Relaxed surfaces of Y4Te3Se4 (C2/m)

Miller indices refer to the conventional cell with roughly a = 7.0 Å, b = 14.1 Å, c = 7.0 Å, beta = 105.5°. A slab's termination, or an adsorbate's site, needn't be the most stable one. Unless it was free, the lattice is the bulk crystal's, which may come from another functional.

A (11-1) slab (8 Se, 6 Te and 8 Y atoms), relaxed in r2SCAN+rVV10 with the first 10 atoms held:
22
Lattice="7.7926 0 0 -2.2826 8.1055 0 0 0 23.4997" pbc="T T F"
Y 7.231 1.975 9.966
Y 6.04 6.151 10.003
Te 3.038 7.417 10.464
Se 1.701 0.494 10.694
Se 0.492 4.528 10.667
Se 6.805 1.931 12.805
Se 5.731 6.003 12.833
Te 3.185 3.114 13.036
Y 1.275 0.449 13.534
Y 0.183 4.38 13.497
Se 1.153 2.522 7.604
Se -0.102 6.537 7.617
Te 3.908 7.698 7.816
Y 3.194 0.851 8.459
Y 2.01 5.001 8.485
Te 4.518 3.464 9.627
Te 1.705 7.066 13.873
Y 5.312 1.573 15.041
Y 4.213 5.529 15.015
Te 2.315 2.833 15.683
Se 6.325 3.993 15.883
Se 5.07 8.008 15.896

A (131) slab (16 Se, 12 Te and 16 Y atoms), relaxed in r2SCAN+rVV10 with the first 22 atoms held:
44
Lattice="9.801 0 0 -3.1231 10.649 0 0 0 25.4731" pbc="T T F"
Se 0.216 0.052 10.82
Se -1.399 5.361 10.77
Y 4.211 9.93 11.042
Y 5.699 4.541 11.14
Te 3.218 2.381 11.169
Y -0.06 2.884 11.213
Te 2.421 5.044 11.185
Te 1.258 9.037 11.177
Y -1.695 8.144 11.311
Se 5.422 7.373 11.533
Se 7.038 2.064 11.583
Se 5.746 4.571 13.94
Se 4.131 9.879 13.89
Y 3.062 3.799 14.162
Te 0.109 2.906 14.296
Te -1.054 6.899 14.288
Y 5.469 7.402 14.333
Y 1.427 9.06 14.26
Te -1.85 9.563 14.304
Y 6.957 2.014 14.431
Se 4.274 1.242 14.653
Se 2.766 6.582 14.703
Se 2.782 0.814 7.443
Se 1.342 6.158 7.416
Te 5.557 4.491 8.039
Y 0.159 0.024 8.107
Te 6.655 0.537 8.131
Y -1.261 5.424 8.08
Te 4.354 8.534 8.121
Y 1.143 9.016 8.137
Y 2.643 3.645 8.272
Se -0.086 2.866 8.376
Se -1.596 8.192 8.408
Se 2.963 3.751 17.065
Se 1.453 9.078 17.097
Y -1.276 8.298 17.201
Te 7.636 0.757 17.342
Y 0.224 2.927 17.337
Y 4.331 1.27 17.366
Te 6.814 3.409 17.352
Y 2.628 6.519 17.393
Te 5.611 7.452 17.434
Se 1.708 0.48 18.03
Se 0.025 5.785 18.057

A (021) slab (12 Se, 9 Te and 12 Y atoms), relaxed in r2SCAN+rVV10 with the first 11 atoms held:
33
Lattice="6.974 0 0 -1.6141 9.6672 0 0 0 28.4232" pbc="T T F"
Se 2.551 4.759 12.48
Y 1.331 7.276 12.632
Te 1.614 0.38 12.917
Y 0.283 3.152 13.203
Se -0.936 5.669 13.355
Te 3.652 8.313 14.721
Se 5.101 2.492 14.947
Y 3.77 5.01 14.989
Y 2.945 0.774 15.675
Se 1.614 3.293 15.717
Te 1.449 7.138 15.943
Se 4.307 9.569 7.595
Se 2.398 0.525 8.234
Y 4.492 2.148 8.265
Te 3.085 4.858 8.279
Y 2.32 7.89 8.615
Te 0.179 3.304 9.842
Y 0.342 0.017 10.038
Se 0.016 7.13 10.071
Y 4.832 5.389 10.826
Se 3.599 7.964 11.017
Te 4.958 2.079 11.228
Se 0.628 0.107 17.238
Te 5.616 5.696 17.349
Y 6.399 2.65 17.511
Y 3.776 8.141 18.05
Se 4.154 0.995 18.199
Y 1.902 0.056 19.641
Te 1.556 3.206 19.867
Se 1.832 7.426 19.941
Y -0.38 5.936 20.119
Se 5.175 8.19 20.608
Te 5.906 3.056 20.77

A (13-1) slab (12 Se, 9 Te and 12 Y atoms), relaxed in r2SCAN+rVV10 with the first 15 atoms held:
33
Lattice="8.4208 0 0 -2.0839 10.8554 0 0 0 26.8788" pbc="T T F"
Te 2.112 6.601 11.212
Se 0.014 10.56 11.619
Se 4.225 10.608 11.677
Te 6.33 5.535 12.105
Y -0.059 7.995 12.909
Y 4.283 8.026 12.883
Y 4.138 0.922 13.104
Y 0.059 0.953 13.078
Te 2.091 3.412 13.882
Se 2.112 9.195 14.31
Se 6.323 9.243 14.368
Te 6.309 2.347 14.774
Se 4.21 6.306 15.181
Se 0 6.354 15.239
Te 2.105 1.281 15.667
Se 6.334 3.999 8.05
Se 2.066 4.118 8.134
Te 6.356 10.467 8.204
Y 1.902 1.614 9.438
Y 6.515 1.542 9.461
Y 4.281 5.031 9.616
Y -0.103 5.186 9.579
Te 6.307 7.736 10.127
Se 4.211 2.522 10.747
Se -0.015 2.804 10.979
Y 4.165 3.833 16.427
Y 0.021 3.899 16.395
Y 2.305 7.437 16.71
Y 6.114 7.405 16.731
Te 4.215 9.81 17.408
Se 6.31 4.736 17.917
Se 2.091 4.776 17.95
Te 4.203 7.663 19.123

A (010) slab (16 Se, 12 Te and 16 Y atoms), relaxed in r2SCAN+rVV10 with the first 14 atoms held:
44
Lattice="8.4208 0 0 0.0284 11.0975 0 0 0 29.2378" pbc="T T F"
Y 4.283 2.795 12.423
Y 8.362 2.754 12.423
Y 0.087 8.343 12.423
Y 4.166 8.303 12.423
Te 6.33 1.384 14.619
Te 2.112 2.774 14.619
Te 6.315 4.164 14.619
Te 2.134 6.933 14.619
Te 6.337 8.323 14.619
Te 2.119 9.713 14.619
Y 4.283 2.795 16.815
Y 8.362 2.754 16.815
Y 0.087 8.343 16.815
Y 4.166 8.303 16.815
Te 4.213 1.385 7.759
Te 4.225 5.549 7.811
Te 4.236 9.712 7.759
Y 2.378 0.014 9.807
Y 6.071 11.084 9.807
Y 2.322 5.524 10.017
Y 6.127 5.574 10.017
Se 6.323 2.794 10.5
Se 2.126 8.304 10.5
Se 2.106 2.783 10.578
Se 6.343 8.315 10.578
Se 0 0 11.43
Se 0.014 5.549 11.678
Se 4.21 0 11.862
Se 4.225 5.549 11.994
Se 4.225 5.549 17.244
Se 4.21 0 17.376
Se 0.014 5.549 17.56
Se 0 0 17.807
Se 2.106 2.783 18.66
Se 6.323 2.794 18.737
Se 2.126 8.304 18.737
Se 6.343 8.315 18.66
Y 2.322 5.524 19.221
Y 6.127 5.574 19.221
Y 2.378 0.014 19.431
Y 6.071 11.084 19.431
Te 4.225 5.549 21.427
Te 4.213 1.385 21.479
Te 4.236 9.712 21.479

A (241) slab (20 Se, 15 Te and 20 Y atoms), relaxed in r2SCAN+rVV10 with the first 22 atoms held:
55
Lattice="9.801 0 0 2.4063 15.4851 0 0 0 25.6855" pbc="T T F"
Se 4.274 3.174 10.822
Y 4.55 0.322 11.007
Te 1.273 0.823 10.95
Y 10.999 14.198 11.414
Te 4.475 13.696 11.471
Se 11.275 11.345 11.599
Se 8.295 13.469 11.941
Y 8.591 10.634 11.972
Te 5.639 9.787 12.283
Se 2.982 6.104 12.625
Y 2.686 8.939 12.594
Se 9.803 8.229 12.967
Te 6.802 5.878 13.096
Y 10.08 5.376 13.153
Te 7.598 3.265 13.616
Y 4.321 3.767 13.559
Se 4.597 0.915 13.744
Y 1.914 0.204 14.117
Se 1.617 3.039 14.087
Te 11.168 14.841 14.429
Y 8.215 13.994 14.74
Se 8.511 11.159 14.771
Se 7.219 2.981 7.35
Se 4.002 11.028 7.908
Y 7.106 0.464 8.014
Te 6.745 14.933 7.985
Y 4.173 13.62 8.539
Se 11.209 13.706 8.496
Te 7.976 11.296 8.809
Se 5.588 6.265 9.012
Y 11.13 10.701 8.961
Te 8.707 8.68 9.393
Y 5.464 9.026 9.389
Se 2.679 8.352 9.755
Y 6.954 3.933 9.866
Y 3.052 5.569 9.984
Te 10.007 4.42 10.223
Se 7.242 1.083 10.629
Se 5.531 13.287 15.048
Te 2.494 10.862 15.182
Y 9.895 8.823 15.626
Te 3.364 8.304 15.69
Y 5.816 10.386 15.751
Se 10.208 5.964 15.927
Y 7.433 5.318 16.111
Se 7.332 8.087 16.557
Y 1.515 3.526 16.736
Te 4.567 4.063 16.679
Se 1.555 0.625 17.115
Y 8.52 0.645 17.109
Te 5.499 0.917 17.314
Se 8.687 3.274 17.736
Y 5.834 13.955 17.656
Te 8.986 13.744 17.817
Se 5.466 11.425 18.242

A (111) slab (12 Se, 9 Te and 12 Y atoms), relaxed in r2SCAN+rVV10 with the first 11 atoms held:
33
Lattice="7.7926 0 0 -3.8338 10.3675 0 0 0 26.2474" pbc="T T F"
Y 2.844 4.861 11.681
Y -2.919 10.069 11.806
Se 3.27 7.689 11.934
Se 1.224 2.531 11.955
Te 3.917 0.027 13.113
Te 5.403 3.911 13.124
Te -0.903 7.795 13.134
Se 7.536 0.133 14.314
Se 1.79 5.291 14.292
Y 2.099 8.121 14.441
Y 0.17 2.961 14.567
Se 0.091 2.948 7.716
Se 2.103 8.158 7.802
Y 1.883 5.259 8.042
Y 7.499 0.134 8.058
Te 3.715 3.044 9.127
Te 4.716 5.643 9.13
Te -1.576 9.556 9.077
Y -1.027 3.396 10.312
Se 0.535 5.765 10.292
Se 6.355 0.598 10.419
Y 0.988 8.572 10.469
Se 4.451 7.224 15.829
Y -1.808 9.618 15.778
Y 4.041 4.426 15.935
Se 2.479 2.057 15.955
Te 6.091 2.179 17.117
Te -0.701 4.778 17.12
Te 0.756 8.633 17.17
Y 1.131 2.563 18.205
Y 3.307 7.688 18.189
Se -2.923 10.032 18.446
Se 2.923 4.874 18.532
